Relaxed structures from a DFT study of Ti(NMe2)4 adsorbed on Si(111), with one CH3 on each top Si atom

They can include metastable forms and reference structures, such as a clean host or a free molecule. Learned potentials proposed many of the starting structures, and made any amorphous part.

A slab (C17H60N4Si54Ti), relaxed in r2SCAN+rVV10 with the first 27 atoms held:
136
Lattice="11.531 0 0 -5.7655 9.9862 0 0 0 35" pbc="T T F"
H 1.919 1.111 5
H 5.762 1.111 5
H 9.606 1.111 5
H -0.003 4.44 5
H 3.841 4.44 5
H 7.684 4.44 5
H -1.925 7.769 5
H 1.919 7.769 5
H 5.762 7.769 5
Si 1.922 1.11 6.495
Si 5.766 1.11 6.495
Si 9.609 1.11 6.495
Si 0 4.438 6.495
Si 3.844 4.438 6.495
Si 7.687 4.438 6.495
Si -1.922 7.767 6.495
Si 1.922 7.767 6.495
Si 5.766 7.767 6.495
Si 0 0 7.28
Si 3.844 0 7.28
Si 7.687 0 7.28
Si -1.922 3.329 7.28
Si 1.922 3.329 7.28
Si 5.766 3.329 7.28
Si -3.844 6.657 7.28
Si 0 6.657 7.28
Si 3.844 6.657 7.28
Si -0.002 0.002 9.629
Si 3.843 0.001 9.629
Si 7.687 0 9.628
Si -1.923 3.329 9.628
Si 1.92 3.329 9.629
Si 5.765 3.33 9.629
Si -3.844 6.659 9.628
Si -0.001 6.659 9.628
Si 3.842 6.659 9.628
Si -0.001 2.22 10.416
Si 3.843 2.22 10.414
Si 7.687 2.219 10.412
Si -1.922 5.548 10.412
Si 1.92 5.548 10.413
Si 5.765 5.55 10.411
Si -3.845 8.879 10.413
Si 0 8.877 10.414
Si 3.843 8.877 10.416
Si -0.002 2.221 12.766
Si 3.841 2.22 12.764
Si 7.686 2.216 12.761
Si -1.923 5.546 12.76
Si 1.92 5.547 12.762
Si 5.765 5.55 12.76
Si -3.847 8.879 12.763
Si -0.001 8.876 12.764
Si 3.842 8.876 12.767
Si 7.685 4.436 13.545
Si -1.925 7.766 13.545
Si 1.92 1.111 13.556
Si 5.763 1.11 13.553
Si 9.608 1.109 13.557
Si -0.002 4.441 13.557
Si 3.845 4.441 13.55
Si 1.921 7.764 13.555
Si 5.766 7.767 13.557
C -1.922 7.776 15.448
C 1.923 1.122 15.463
C 5.773 1.115 15.458
C 9.607 1.116 15.464
C -0.008 4.435 15.462
C 7.683 4.446 15.45
C 3.841 4.452 15.455
C 1.929 7.757 15.46
C 5.773 7.773 15.465
H 6.397 0.307 15.843
H 2.338 2.058 15.843
H 6.166 2.057 15.845
H 10.001 2.058 15.848
H 0.606 3.619 15.848
H -1.02 4.298 15.847
H 6.672 4.323 15.844
H 2.821 4.378 15.837
H 4.276 5.376 15.843
H 8.077 5.391 15.828
H -1.274 6.994 15.847
H 2.562 6.955 15.846
H -2.926 7.618 15.845
H -1.557 8.732 15.827
H 6.187 8.707 15.849
H 2.525 0.302 15.861
H 10.226 0.307 15.859
H 0.911 1.02 15.859
H 4.766 0.98 15.859
H 8.597 0.99 15.857
H 4.414 3.615 15.859
H 8.301 3.641 15.851
H 0.383 5.368 15.875
H 6.377 6.952 15.856
H 0.925 7.609 15.863
H 4.762 7.665 15.861
H 2.311 8.703 15.85
H 0.034 8.873 17.683
H 1.973 3.549 17.764
H -1.863 5.52 17.813
H -0.224 2.526 17.941
H -3.307 6.435 18.276
H 2.303 7.973 18.364
H 8.255 4.668 18.451
H -1.399 8.211 18.488
C -2.67 5.581 18.556
C -0.359 8.504 18.642
C 1.865 3.946 18.784
H 2.407 4.894 18.825
C -0.273 2.896 18.978
N 0.477 4.12 19.14
N 0.418 7.396 19.144
H -1.323 3.046 19.236
C 1.808 7.756 19.323
H -0.344 9.357 19.339
H 2.372 3.236 19.458
H 0.121 2.092 19.621
H 2.362 6.949 19.812
N -2.125 5.719 19.887
Ti -0.226 5.741 19.895
H 1.911 8.652 19.955
H -3.809 6.633 20.767
H 7.776 4.871 20.922
C -3.132 5.778 20.915
N 0.334 5.734 21.721
H 0.909 3.729 21.866
H -2.663 5.877 21.894
H -0.107 7.778 21.895
C 0.875 4.63 22.479
C 0.289 6.956 22.495
H 1.895 4.846 22.833
H 1.289 7.247 22.853
H 0.265 4.417 23.37
H -0.352 6.846 23.383

A slab (C17H60N4Si54Ti), relaxed in r2SCAN+rVV10 with the first 27 atoms held:
136
Lattice="11.531 0 0 -5.7655 9.9862 0 0 0 35" pbc="T T F"
H 1.919 1.111 5
H 5.762 1.111 5
H 9.606 1.111 5
H -0.003 4.44 5
H 3.841 4.44 5
H 7.684 4.44 5
H -1.925 7.769 5
H 1.919 7.769 5
H 5.762 7.769 5
Si 1.922 1.11 6.495
Si 5.766 1.11 6.495
Si 9.609 1.11 6.495
Si 0 4.438 6.495
Si 3.844 4.438 6.495
Si 7.687 4.438 6.495
Si -1.922 7.767 6.495
Si 1.922 7.767 6.495
Si 5.766 7.767 6.495
Si 0 0 7.28
Si 3.844 0 7.28
Si 7.687 0 7.28
Si -1.922 3.329 7.28
Si 1.922 3.329 7.28
Si 5.766 3.329 7.28
Si -3.844 6.657 7.28
Si 0 6.657 7.28
Si 3.844 6.657 7.28
Si 0 0.001 9.628
Si 3.843 0.002 9.628
Si 7.683 0.001 9.628
Si 1.921 3.328 9.629
Si 5.764 3.329 9.629
Si 9.607 3.33 9.63
Si -3.845 6.659 9.628
Si -0.002 6.658 9.629
Si 3.842 6.659 9.627
Si -0.001 2.218 10.413
Si 3.843 2.22 10.418
Si 7.686 2.219 10.415
Si -1.924 5.55 10.414
Si 1.921 5.547 10.411
Si 5.764 5.548 10.411
Si -3.842 8.878 10.414
Si -0.002 8.877 10.417
Si 3.842 8.88 10.408
Si -0.001 2.217 12.763
Si 3.842 2.219 12.77
Si 7.683 2.222 12.765
Si -1.923 5.55 12.764
Si 1.923 5.547 12.759
Si 5.762 5.548 12.759
Si -3.839 8.876 12.764
Si -0.005 8.876 12.768
Si 3.84 8.883 12.756
Si 0 4.437 13.544
Si 1.924 7.767 13.543
Si 5.761 7.771 13.533
Si 1.92 1.108 13.559
Si 5.765 1.109 13.56
Si 9.606 1.113 13.557
Si 3.843 4.439 13.559
Si 7.684 4.442 13.551
Si -1.922 7.764 13.57
C -0.019 4.438 15.446
C 1.924 7.756 15.446
C 5.775 7.781 15.435
C 1.916 1.111 15.467
C 5.763 1.105 15.468
C 9.602 1.114 15.465
C 3.843 4.447 15.467
C 7.678 4.433 15.456
C -1.922 7.768 15.477
H 8.273 3.601 15.836
H -1.036 4.287 15.814
H 6.663 4.319 15.842
H 0.339 5.388 15.844
H 2.551 6.951 15.835
H 6.438 7.002 15.815
H 0.912 7.603 15.825
H 4.779 7.609 15.848
H 6.135 8.739 15.812
H 2.51 0.285 15.862
H 6.367 0.282 15.857
H 10.201 0.292 15.861
H 0.9 1.01 15.855
H 4.75 0.99 15.856
H 8.587 1.006 15.852
H 2.332 2.042 15.856
H 6.171 2.038 15.863
H 10.013 2.048 15.854
H 0.608 3.643 15.856
H 4.436 3.62 15.862
H 2.828 4.35 15.858
H 4.265 5.376 15.853
H 8.09 5.357 15.868
H -1.305 6.964 15.884
H -2.931 7.636 15.872
H -1.534 8.713 15.863
H 2.296 8.699 15.851
H -2.045 4.319 17.832
H 6.167 5.986 17.778
H 1.208 6.063 17.863
H -4.342 8.315 17.884
H 0.176 8.321 17.858
H 8.605 2.903 18.42
H -1.148 2.925 18.451
C 9.483 3.541 18.607
H 6.84 4.742 18.845
C 6.594 5.803 18.774
C 0.75 5.88 18.846
H 0.526 4.814 18.922
C -4.06 8.028 18.908
C -0.177 8.082 18.873
N -3.768 6.616 19.02
N -0.446 6.671 19.035
H -1.073 8.679 19.056
H -3.195 8.632 19.194
H 5.795 6.015 19.505
H 1.517 6.121 19.601
H 6.638 8.318 19.568
H 0.6 8.426 19.575
Ti -2.104 6.035 19.792
N -2.079 4.143 19.92
H 8.569 2.52 20.934
H -1.193 2.545 20.972
C 9.443 3.185 20.995
N -2.136 6.716 21.579
H 7.305 6.792 21.716
H -0.05 6.802 21.766
H -2.116 3.702 21.955
C -3.343 7.018 22.316
C -0.948 7.021 22.346
H -3.386 8.08 22.603
H -0.918 8.082 22.638
H -3.403 6.432 23.245
H -0.908 6.431 23.274

A slab (C17H60N4Si54Ti), relaxed in r2SCAN+rVV10 with the first 27 atoms held:
136
Lattice="11.531 0 0 -5.7655 9.9862 0 0 0 35" pbc="T T F"
H 1.919 1.111 5
H 5.762 1.111 5
H 9.606 1.111 5
H -0.003 4.44 5
H 3.841 4.44 5
H 7.684 4.44 5
H -1.925 7.769 5
H 1.919 7.769 5
H 5.762 7.769 5
Si 1.922 1.11 6.495
Si 5.766 1.11 6.495
Si 9.609 1.11 6.495
Si 0 4.438 6.495
Si 3.844 4.438 6.495
Si 7.687 4.438 6.495
Si -1.922 7.767 6.495
Si 1.922 7.767 6.495
Si 5.766 7.767 6.495
Si 0 0 7.28
Si 3.844 0 7.28
Si 7.687 0 7.28
Si -1.922 3.329 7.28
Si 1.922 3.329 7.28
Si 5.766 3.329 7.28
Si -3.844 6.657 7.28
Si 0 6.657 7.28
Si 3.844 6.657 7.28
Si 0 0.001 9.628
Si 3.844 0.002 9.629
Si 7.686 0.002 9.629
Si -1.923 3.33 9.629
Si 1.922 3.33 9.629
Si 5.766 3.331 9.629
Si -3.845 6.658 9.629
Si -0.001 6.66 9.629
Si 3.844 6.659 9.629
Si 0 2.22 10.413
Si 3.845 2.221 10.414
Si 7.687 2.22 10.416
Si -1.922 5.549 10.415
Si 5.765 5.549 10.416
Si 1.921 5.55 10.412
Si -3.842 8.878 10.413
Si 0 8.878 10.416
Si 3.844 8.879 10.413
Si -0.001 2.219 12.762
Si 3.844 2.22 12.764
Si 7.686 2.22 12.767
Si -1.922 5.549 12.765
Si 1.922 5.548 12.76
Si 5.765 5.549 12.767
Si -3.842 8.877 12.762
Si 0.002 8.877 12.766
Si 3.843 8.879 12.762
Si 5.766 7.772 13.55
Si 1.922 1.109 13.552
Si 5.765 1.11 13.56
Si 9.609 1.111 13.558
Si 0.001 4.438 13.551
Si 3.842 4.439 13.554
Si 7.688 4.44 13.557
Si -1.92 7.768 13.556
Si 1.926 7.765 13.554
C 1.931 1.117 15.458
C 5.764 1.12 15.467
C 9.614 1.119 15.465
C 0.01 4.438 15.456
C 7.679 4.439 15.463
C 3.816 4.451 15.459
C -1.914 7.762 15.463
C 1.922 7.783 15.46
C 5.773 7.784 15.454
H 2.354 2.049 15.836
H 6.168 2.059 15.849
H 10.023 2.056 15.848
H 0.593 3.6 15.841
H 2.795 4.342 15.829
H 6.664 4.308 15.843
H 0.45 5.358 15.846
H -1.315 6.934 15.845
H 6.409 6.987 15.843
H 0.903 7.701 15.841
H 2.346 8.716 15.836
H 6.152 8.733 15.838
H 2.529 0.293 15.851
H 6.373 0.306 15.865
H 10.219 0.301 15.859
H 0.92 1.02 15.859
H 4.752 1.006 15.86
H 8.601 1.009 15.859
H 4.414 3.637 15.874
H 8.293 3.628 15.86
H -1.002 4.355 15.857
H 4.209 5.39 15.853
H 8.067 5.38 15.86
H 2.502 6.957 15.878
H 4.768 7.633 15.854
H -2.926 7.656 15.859
H -1.494 8.69 15.857
H 5.671 5.677 17.641
H 0.146 6.797 17.78
H 2.14 3.469 17.88
H 5.5 3.291 18.065
H 0.65 2.635 18.347
H 2.103 8.278 18.405
H 2.22 1.82 18.516
C 1.706 2.788 18.623
H 0.018 5.213 18.567
H 4.751 6.818 18.627
C 5.318 5.885 18.661
C 0.289 6.258 18.728
C 5.211 3.538 19.1
N 4.512 4.801 19.169
N 1.648 6.367 19.199
H 6.213 6.053 19.282
H -0.426 6.69 19.448
C 2.055 7.745 19.366
H 4.587 2.727 19.481
H 6.139 3.557 19.693
H 3.043 7.808 19.832
N 1.849 3.335 19.953
Ti 2.769 4.998 19.955
H 1.354 8.296 20.014
H 0.255 2.283 20.847
H 1.835 1.498 20.989
C 1.33 2.476 20.985
N 3.059 5.469 21.785
H 5.072 4.92 21.932
H 1.473 2.937 21.963
H 1.081 6.15 21.96
C 4.282 5.356 22.545
C 1.991 6.064 22.559
H 4.627 6.338 22.902
H 2.259 7.07 22.916
H 4.145 4.721 23.433
H 1.753 5.459 23.447

A slab (C17H60N4Si54Ti), relaxed in r2SCAN+rVV10 with the first 27 atoms held:
136
Lattice="11.531 0 0 -5.7655 9.9862 0 0 0 35" pbc="T T F"
H 1.919 1.111 5
H 5.762 1.111 5
H 9.606 1.111 5
H -0.003 4.44 5
H 3.841 4.44 5
H 7.684 4.44 5
H -1.925 7.769 5
H 1.919 7.769 5
H 5.762 7.769 5
Si 1.922 1.11 6.495
Si 5.766 1.11 6.495
Si 9.609 1.11 6.495
Si 0 4.438 6.495
Si 3.844 4.438 6.495
Si 7.687 4.438 6.495
Si -1.922 7.767 6.495
Si 1.922 7.767 6.495
Si 5.766 7.767 6.495
Si 0 0 7.28
Si 3.844 0 7.28
Si 7.687 0 7.28
Si -1.922 3.329 7.28
Si 1.922 3.329 7.28
Si 5.766 3.329 7.28
Si -3.844 6.657 7.28
Si 0 6.657 7.28
Si 3.844 6.657 7.28
Si 3.843 0.001 9.629
Si 7.687 0.001 9.63
Si 11.53 0 9.628
Si -1.922 3.329 9.628
Si 1.922 3.33 9.628
Si 5.766 3.33 9.629
Si 0 6.658 9.629
Si 3.845 6.658 9.629
Si 7.686 6.657 9.629
Si 0.001 2.219 10.411
Si 3.844 2.22 10.414
Si 7.688 2.22 10.416
Si -1.922 5.548 10.412
Si 1.924 5.549 10.414
Si 5.766 5.548 10.418
Si -3.844 8.876 10.412
Si 0.001 8.877 10.414
Si 3.844 8.876 10.416
Si 0.002 2.22 12.759
Si 3.844 2.22 12.763
Si 7.688 2.22 12.767
Si -1.924 5.548 12.761
Si 1.922 5.548 12.764
Si 5.765 5.547 12.771
Si -3.846 8.876 12.761
Si 0.001 8.875 12.764
Si 3.844 8.877 12.767
Si -0.002 4.438 13.548
Si -1.923 7.767 13.548
Si 1.923 1.109 13.55
Si 5.765 1.108 13.553
Si 9.614 1.112 13.551
Si 3.842 4.437 13.56
Si 7.689 4.439 13.56
Si 1.922 7.766 13.559
Si 5.765 7.767 13.56
C 1.926 1.103 15.456
C 5.76 1.114 15.458
C 9.618 1.107 15.455
C 0.027 4.434 15.45
C 3.844 4.438 15.467
C 7.706 4.445 15.466
C -1.924 7.753 15.454
C 1.916 7.766 15.466
C 5.766 7.77 15.468
H 2.533 0.283 15.844
H 10.252 0.307 15.842
H 8.609 0.946 15.839
H 0.914 0.988 15.847
H 4.75 0.978 15.849
H 2.333 2.037 15.849
H 6.144 2.061 15.84
H 0.654 3.619 15.818
H 0.442 5.368 15.832
H 8.094 5.391 15.849
H -1.349 6.905 15.83
H -2.94 7.667 15.844
H 6.387 0.313 15.857
H 9.981 2.052 15.864
H 4.452 3.62 15.858
H 8.337 3.645 15.857
H -0.969 4.311 15.882
H 2.831 4.322 15.859
H 6.7 4.306 15.869
H 4.25 5.374 15.856
H 2.514 6.943 15.861
H 6.368 6.947 15.859
H 0.9 7.656 15.851
H 4.752 7.661 15.858
H -1.484 8.666 15.86
H 2.326 8.698 15.86
H 6.177 8.703 15.858
H 7.632 1.987 17.684
H -0.241 6.52 17.745
H 0.28 2.536 17.873
H 9.299 0.274 18.211
H -2.725 6.357 18.191
H 1.94 2.97 18.31
H 1.342 1.324 18.604
C 1.06 2.388 18.63
H 7.62 3.502 18.591
H 0.831 5.378 18.576
C 7.796 2.428 18.679
C -0.056 6.003 18.697
N -1.192 5.208 19.098
C 9.402 0.735 19.206
N 9.129 2.155 19.164
C -2.402 5.996 19.18
H 7.027 2.008 19.347
H 0.175 6.784 19.441
H 10.416 0.547 19.564
H 8.308 5.41 19.604
H -2.266 6.88 19.823
H 8.704 0.21 19.877
N 0.584 2.792 19.934
Ti -1.195 3.46 19.898
H 2.471 3.136 20.81
C 1.542 2.573 20.986
H 1.82 1.511 21.067
N -1.721 3.71 21.719
H -0.704 5.542 21.835
H 8.683 1.959 21.93
H 1.126 2.89 21.943
C 8.978 2.833 22.511
C -1.324 4.891 22.455
H -2.197 5.471 22.793
H 8.064 3.344 22.851
H 9.505 2.485 23.412
H -0.745 4.628 23.353
